Relaxed crystal structures

Ag2Ga2Te3Se (C2), relaxed in HSEsol:
{"group": "C2", "cell": {"a": 13.172, "b": 6.237, "c": 6.165, "beta": 116.91}, "sites": [["Ag", "4c", 0.1187, 0, 0.8588], ["Ga", "4c", 0.1215, 0.478, 0.3823], ["Te", "2a", 0, 0.712, 0], ["Te", "4c", 0.2498, 0.7351, 0.7337], ["Se", "2b", 0, 0.2655, 0.5]]}

Ag2Ga2Te3S (C2), relaxed in HSEsol:
{"group": "C2", "cell": {"a": 12.927, "b": 6.199, "c": 6.073, "beta": 116.41}, "sites": [["Ag", "4c", 0.1128, 0, 0.8397], ["Ga", "4c", 0.1195, 0.4622, 0.3863], ["Te", "2a", 0, 0.6997, 0], ["Te", "4c", 0.2504, 0.7218, 0.7373], ["S", "2b", 0, 0.2636, 0.5]]}

Ag2Al2Te3Se (C2), relaxed in HSEsol:
{"group": "C2", "cell": {"a": 13.152, "b": 6.238, "c": 6.173, "beta": 116.88}, "sites": [["Ag", "4c", 0.1194, 0, 0.8603], ["Al", "4c", 0.1205, 0.4768, 0.3824], ["Te", "2a", 0, 0.7099, 0], ["Te", "4c", 0.2497, 0.7346, 0.7308], ["Se", "2b", 0, 0.2671, 0.5]]}

Au2Ga2Te3Se (C2), relaxed in HSEsol:
{"group": "C2", "cell": {"a": 13.302, "b": 6.117, "c": 6.09, "beta": 116.64}, "sites": [["Au", "4c", 0.122, 0, 0.8701], ["Ga", "4c", 0.1205, 0.4766, 0.3835], ["Te", "2a", 0, 0.7204, 0], ["Te", "4c", 0.2485, 0.7398, 0.7369], ["Se", "2b", 0, 0.2537, 0.5]]}
